Relaxed structures: R-3c NaNO3(10-14) on Pca21 ZrO2(100)

2 cells of NaNO3(10-14) on 3 of ZrO2(100), with [1-210] along [010]; the film is strained by +0.6% and −3.2% in the plane and +3.1% along its normal. The learned potential PET-MAD placed the film on the substrate, for up to three pairs of terminations. DFT then relaxed up to 6 Å on each side of the interface, with the rest of the substrate held and the rest of the film rigid, and the same atoms of each slab alone.

The interface (N28Na28O168Zr42), relaxed in r2SCAN+rVV10:
266
Lattice="5.0641 0 0 0 15.2562 0 0 0 53.76" pbc="T T F"
O 0.026 3.837 7.269
O 0.026 8.922 7.269
O 0.026 14.007 7.269
O 2.509 1.144 7.452
O 2.509 6.23 7.452
O 2.509 11.315 7.452
Zr 1.216 2.555 8.219
Zr 1.216 7.64 8.219
Zr 1.216 12.726 8.219
Zr 3.831 5.036 8.375
Zr 3.831 10.122 8.375
Zr 3.831 15.207 8.375
O 2.74 3.485 9.074
O 2.74 8.57 9.074
O 2.74 13.656 9.074
O 0.097 1.267 9.33
O 0.097 6.352 9.33
O 0.097 11.438 9.33
O 0.111 3.8 9.867
O 0.111 8.885 9.867
O 0.111 13.971 9.867
O 2.765 0.863 10.196
O 2.765 5.948 10.196
O 2.765 11.034 10.196
Zr 3.851 2.543 10.815
Zr 3.851 7.628 10.815
Zr 3.851 12.714 10.815
Zr 1.19 5.065 11.103
Zr 1.19 10.15 11.103
Zr 1.19 15.236 11.103
O 2.205 3.311 11.698
O 2.205 8.397 11.698
O 2.205 13.482 11.698
O 4.886 1.264 12.117
O 4.886 6.349 12.117
O 4.886 11.434 12.117
O 4.88 3.803 12.438
O 4.88 8.888 12.438
O 4.88 13.974 12.438
O 2.175 0.709 12.909
O 2.175 5.795 12.909
O 2.175 10.88 12.909
Zr 1.179 2.551 13.445
Zr 1.179 7.636 13.445
Zr 1.179 12.722 13.445
Zr 3.885 0.008 13.77
Zr 3.885 5.094 13.77
Zr 3.885 10.179 13.77
O 2.889 3.252 14.306
O 2.889 8.337 14.306
O 2.889 13.423 14.306
O 0.195 1.272 14.833
O 0.195 6.357 14.833
O 0.195 11.442 14.833
O 0.195 3.814 15.018
O 0.195 8.9 15.018
O 0.195 13.985 15.018
O 2.889 0.709 15.545
O 2.889 5.795 15.545
O 2.889 10.88 15.545
Zr 3.885 2.551 16.081
Zr 3.885 7.636 16.081
Zr 3.885 12.722 16.081
Zr 1.179 0.008 16.406
Zr 1.179 5.094 16.406
Zr 1.179 10.179 16.406
O 2.175 3.252 16.942
O 2.175 8.337 16.942
O 2.175 13.423 16.942
O 4.869 1.272 17.469
O 4.869 6.357 17.469
O 4.869 11.442 17.469
O 4.869 3.814 17.654
O 4.869 8.9 17.654
O 4.869 13.985 17.654
O 2.175 0.709 18.181
O 2.175 5.795 18.181
O 2.175 10.88 18.181
Zr 1.179 2.551 18.717
Zr 1.179 7.636 18.717
Zr 1.179 12.722 18.717
Zr 3.885 0.008 19.041
Zr 3.885 5.094 19.041
Zr 3.885 10.179 19.041
O 2.889 3.252 19.578
O 2.889 8.337 19.578
O 2.889 13.423 19.578
O 0.19 6.346 20.05
O 0.18 1.27 20.061
O 0.185 11.441 20.06
O 0.166 3.817 20.374
O 0.158 8.899 20.38
O 0.171 13.992 20.377
O 2.863 0.76 20.811
O 2.872 5.83 20.781
O 2.855 10.944 20.785
Zr 3.864 2.532 21.392
Zr 3.873 7.586 21.402
Zr 3.866 12.693 21.377
Zr 1.199 0.02 21.679
Zr 1.231 5.079 21.664
Zr 1.209 10.174 21.671
O 2.192 3.309 22.235
O 2.248 8.461 22.213
O 2.258 13.556 22.235
O 4.975 1.3 22.638
O 5.062 6.385 22.609
O 4.963 11.453 22.642
O 4.838 3.842 23.19
O 4.912 8.93 23.192
O 4.935 14.042 23.173
O 2.52 6.063 23.362
O 2.361 11.068 23.409
O 2.369 0.893 23.515
Zr 1.189 2.51 24.04
Zr 1.28 7.566 24.001
Zr 1.252 12.67 24.001
Zr 3.896 10.233 24.381
Zr 3.86 15.242 24.424
Zr 3.88 5.124 24.462
O 2.334 3.808 24.979
O 2.471 8.79 24.984
O 2.625 13.664 25.028
O 0.324 6.254 25.207
O 0.115 1.279 25.264
O 0.084 11.642 25.265
O 4.819 9.245 26.263
O 3.096 6.463 26.546
O 4.513 3.864 26.563
O 3.328 0.027 26.867
Na 1.449 4.78 27.012
O 3.205 10.498 26.968
O 0.06 14.117 27.139
Na 1.553 8.202 27.244
N 4.232 9.828 27.221
Na 1.27 0.928 27.341
Na 1.489 12.267 27.303
N 4.014 3.021 27.385
N 3.918 14.317 27.412
O 2.797 2.862 27.492
N 3.725 6.232 27.642
O 4.848 6.691 27.854
O 4.796 2.392 28.119
O 3.312 13.562 28.185
O 4.711 9.723 28.352
O 3.141 5.537 28.49
O 2.138 0.586 29.607
O 2.183 8.123 29.571
O 0.874 11.993 29.622
O 0.911 4.412 29.807
O 0.246 15.042 30.252
N 1.498 15.069 30.348
Na 4.047 1.751 30.365
N 1.494 11.247 30.415
O 2.744 11.235 30.392
Na 4.024 13.141 30.436
N 1.511 3.617 30.55
Na 4.106 5.533 30.528
N 1.601 7.452 30.468
Na 4.042 9.323 30.488
O 2.76 3.623 30.608
O 0.363 7.496 30.581
O 0.865 10.52 31.215
O 2.089 14.326 31.162
O 0.857 2.803 31.253
O 2.276 6.761 31.26
O 3.443 1.311 32.652
O 4.737 5.129 32.658
O 3.443 8.939 32.652
O 4.737 12.757 32.658
O 0.277 0.667 33.515
N 4.083 0.668 33.516
Na 1.558 2.574 33.52
O 2.84 4.483 33.509
N 4.097 4.483 33.518
Na 1.561 6.391 33.519
O 0.277 8.296 33.515
N 4.083 8.296 33.516
Na 1.558 10.202 33.52
O 2.84 12.111 33.509
N 4.097 12.111 33.518
Na 1.561 14.019 33.519
O 3.445 0.027 34.384
O 4.732 3.836 34.379
O 3.445 7.655 34.384
O 4.732 11.464 34.379
O 2.205 2.015 35.692
O 0.911 5.825 35.687
O 2.205 9.643 35.692
O 0.911 13.453 35.687
O 0.308 1.369 36.544
O 2.809 5.182 36.55
O 0.308 8.997 36.544
O 2.809 12.81 36.55
N 1.565 1.37 36.552
Na 4.093 3.277 36.554
N 1.551 5.182 36.551
Na 4.09 7.089 36.555
N 1.565 8.998 36.552
Na 4.093 10.905 36.554
N 1.551 12.81 36.551
Na 4.09 14.717 36.555
O 2.2 0.722 37.413
O 0.913 4.541 37.419
O 2.2 8.35 37.413
O 0.913 12.169 37.419
O 3.443 2.712 38.721
O 4.737 6.53 38.727
O 3.443 10.34 38.721
O 4.737 14.158 38.727
Na 1.561 0.164 39.588
O 0.277 2.068 39.584
N 4.083 2.068 39.586
Na 1.558 3.975 39.59
O 2.84 5.883 39.578
N 4.097 5.884 39.587
Na 1.561 7.792 39.588
O 0.277 9.696 39.584
N 4.083 9.696 39.586
Na 1.558 11.603 39.59
O 2.84 13.511 39.578
N 4.097 13.512 39.587
O 4.732 5.236 40.448
O 4.732 12.864 40.448
O 3.445 1.428 40.453
O 3.445 9.056 40.453
O 2.182 3.702 41.853
O 0.942 7.518 41.857
O 2.182 11.33 41.853
O 0.942 15.146 41.857
N 1.581 2.937 42.635
N 1.544 6.748 42.633
N 1.581 10.565 42.635
N 1.544 14.376 42.633
Na 4.109 0.998 42.67
O 0.334 2.916 42.653
Na 4.076 4.811 42.671
O 2.791 6.729 42.651
Na 4.109 8.626 42.67
O 0.334 10.544 42.653
Na 4.076 12.439 42.671
O 2.791 14.357 42.651
O 2.23 2.195 43.404
O 0.897 5.998 43.395
O 2.23 9.823 43.404
O 0.897 13.626 43.395
O 4.673 0.68 44.935
O 3.523 4.506 44.944
O 4.673 8.309 44.935
O 3.523 12.134 44.944
Na 1.572 1.759 45.617
Na 1.547 5.574 45.612
Na 1.572 9.387 45.617
Na 1.547 13.202 45.612
N 4.078 3.697 45.732
N 4.111 7.51 45.729
N 4.078 11.325 45.732
N 4.111 15.139 45.729
O 0.267 3.657 45.782
O 2.858 7.472 45.771
O 0.267 11.286 45.782
O 2.858 15.1 45.771
O 3.399 2.955 46.451
O 4.787 6.779 46.463
O 3.399 10.583 46.451
O 4.787 14.407 46.463
